Relaxed point defects in NiHf2S4 (C2/m)

Each is one defect in a periodic cell, named by the atoms that it adds and removes. Nearby atoms may have rearranged, and its site needn't be the most stable one. Unless it was free, the lattice is the bulk crystal's, which may come from another functional.

One interstitial H atom (HHf16Ni8S32, charge +1), loosely relaxed in r2SCAN:
57
Lattice="6.2744 -7.2487 -5.7954 -6.2744 -7.2487 5.7954 -6.3021 -7.2487 -5.8257" pbc="T T T"
S 0.996 -12.717 -10.151
S -4.198 -18.121 -7.263
S -4.293 -14.495 -7.253
S -4.22 -10.86 -7.27
S -1.074 -9.099 -7.293
S -1.143 -12.594 -7.208
S 1.985 -10.863 -7.24
Ni -2.151 -14.49 -6.73
H -1.31 -11.817 -6.04
Ni -4.184 -18.13 -4.961
Ni -4.176 -10.864 -4.948
Ni 2.132 -7.244 -4.947
S -5.228 -16.239 -4.412
S -2.117 -14.49 -4.403
S -5.249 -12.719 -4.382
S 1.042 -12.642 -4.369
S -2.026 -10.898 -4.439
S 1.043 -9.101 -4.37
S -5.251 -9.02 -4.379
S -2.128 -7.254 -4.394
S 4.258 -7.214 -4.379
Hf -6.23 -18.043 -3.047
Hf -6.265 -10.889 -2.983
Hf 0.024 -7.255 -2.991
Hf -3.148 -16.36 -2.929
Hf -6.347 -14.481 -2.87
Hf -3.159 -12.633 -2.913
Hf -3.145 -9.113 -2.91
Hf 3.133 -8.993 -2.92
Hf -6.292 -7.318 -2.896
Hf 3.069 -5.483 -2.93
Hf -3.161 -5.363 -2.926
Hf -0.024 -10.881 -2.829
Hf -0.076 -3.619 -2.848
S -10.561 -14.493 -1.454
S -4.193 -14.498 -1.457
S -1.06 -12.729 -1.467
S -7.354 -12.648 -1.475
S -7.352 -9.096 -1.481
S -1.058 -9.023 -1.469
S -4.193 -7.258 -1.456
S -1.074 -5.475 -1.471
S -4.275 -10.873 -1.433
Ni -8.429 -14.503 -0.912
Ni -2.143 -10.873 -0.92
Ni -2.159 -3.621 -0.897
Ni -4.157 -7.247 0.852
S -5.256 -12.65 1.419
S -8.32 -10.874 1.374
S -2.107 -10.879 1.416
S -5.241 -9.101 1.424
S -2.024 -7.242 1.388
S -2.1 -3.618 1.416
Hf -6.238 -7.252 2.81
Hf -3.147 -8.991 2.872
Hf -3.136 -5.498 2.881
S -7.345 -9.017 4.331

One interstitial H atom (HHf16Ni8S32, charge -1), loosely relaxed in r2SCAN:
57
Lattice="6.2744 -7.2487 -5.7954 -6.2744 -7.2487 5.7954 -6.3021 -7.2487 -5.8257" pbc="T T T"
S 1.111 -12.739 -10.149
Hf -3.133 -12.744 -8.704
Hf -0.045 -14.492 -8.637
S -4.222 -18.112 -7.273
S -4.297 -14.472 -7.256
S -1.041 -12.64 -7.258
S -4.231 -10.882 -7.268
S 2.043 -10.914 -7.253
S -1.072 -9.118 -7.274
Ni -2.144 -14.491 -6.696
Ni -4.207 -18.087 -4.975
Ni -4.18 -10.883 -4.938
Ni 2.167 -7.259 -4.932
S -5.261 -16.248 -4.359
S -2.124 -14.465 -4.38
S 1.034 -12.639 -4.361
S -2.05 -10.882 -4.396
S -5.256 -9.033 -4.361
S -2.18 -7.394 -4.426
S 4.29 -7.25 -4.382
S -5.248 -12.73 -4.344
S 1.002 -9.038 -4.326
H -1.111 -5.401 -3.545
Hf -6.212 -18.137 -3.006
Hf -6.264 -10.873 -2.986
Hf -0.06 -7.073 -3.021
Hf -2.966 -5.386 -2.962
Hf -3.157 -16.371 -2.898
Hf -3.155 -12.622 -2.897
Hf -3.17 -9.135 -2.88
Hf 3.112 -8.971 -2.896
Hf -0.136 -3.768 -2.89
Hf -6.352 -14.5 -2.839
Hf -0.077 -10.847 -2.84
S -1.052 -12.724 -1.458
S -7.369 -12.644 -1.463
S -7.351 -9.093 -1.478
S -1.066 -9.007 -1.467
S -4.157 -7.221 -1.451
S -10.574 -14.497 -1.447
S -4.194 -14.486 -1.436
S -4.288 -10.88 -1.409
S -0.989 -5.555 -1.181
Ni -8.44 -14.513 -0.923
Ni -2.149 -10.884 -0.879
Ni -2.093 -3.687 -0.93
Ni -4.151 -7.243 0.872
S -8.348 -10.675 1.309
S -5.092 -12.602 1.389
S -2.072 -10.868 1.431
S -2.027 -7.257 1.426
S -2.119 -3.608 1.435
S -5.24 -9.117 1.453
Hf -6.243 -7.255 2.803
Hf -3.155 -9.018 2.899
Hf -3.154 -5.499 2.886
S -7.315 -9.057 4.306

One interstitial H atom (HHf16Ni8S32, atomic moments summing to 0.9 μB), loosely relaxed in r2SCAN:
57
Lattice="6.2744 -7.2487 -5.7954 -6.2744 -7.2487 5.7954 -6.3021 -7.2487 -5.8257" pbc="T T T"
H -0.08 -14.508 -10.524
Hf -0.045 -14.497 -8.676
S -4.197 -18.118 -7.277
S -4.294 -14.498 -7.255
S -1.07 -12.649 -7.291
S -4.197 -10.878 -7.277
S -1.078 -9.106 -7.283
S 2.003 -10.878 -7.238
Ni -2.175 -14.498 -6.726
Ni -4.132 -18.075 -4.96
Ni -4.132 -10.922 -4.96
Ni 2.072 -7.249 -4.952
S -5.214 -19.923 -4.406
S -5.245 -16.254 -4.384
S -2.114 -14.498 -4.401
S -5.245 -12.742 -4.384
S 1.043 -12.647 -4.372
S -2.013 -10.888 -4.419
S -5.214 -9.074 -4.407
S 1.033 -9.115 -4.371
S -2.112 -7.249 -4.403
S 4.198 -7.25 -4.423
Hf -6.245 -18.118 -3.011
Hf -6.245 -10.879 -3.011
Hf 0.039 -7.25 -2.991
Hf -3.15 -16.369 -2.927
Hf -6.355 -14.498 -2.865
Hf -3.15 -12.628 -2.927
Hf -3.143 -9.129 -2.938
Hf 3.139 -8.994 -2.921
Hf 3.139 -5.505 -2.921
Hf -3.144 -5.37 -2.938
Hf -0.052 -10.877 -2.845
Hf -0.053 -3.621 -2.845
S -10.564 -14.498 -1.453
S -4.2 -14.498 -1.467
S -1.059 -12.731 -1.465
S -7.353 -12.641 -1.488
S -7.344 -9.098 -1.496
S -1.058 -9.024 -1.474
S -4.176 -7.25 -1.47
S -1.059 -5.475 -1.474
S -4.271 -10.869 -1.443
Ni -8.432 -14.498 -0.918
Ni -2.142 -10.877 -0.903
Ni -2.143 -3.621 -0.903
Ni -4.152 -7.249 0.849
S -5.241 -12.633 1.424
S -8.288 -10.859 1.376
S -2.1 -10.871 1.411
S -5.231 -9.101 1.424
S -2.023 -7.249 1.39
S -2.1 -3.627 1.411
Hf -6.234 -7.249 2.802
Hf -3.139 -9 2.88
Hf -3.139 -5.499 2.88
S -7.334 -9.017 4.331
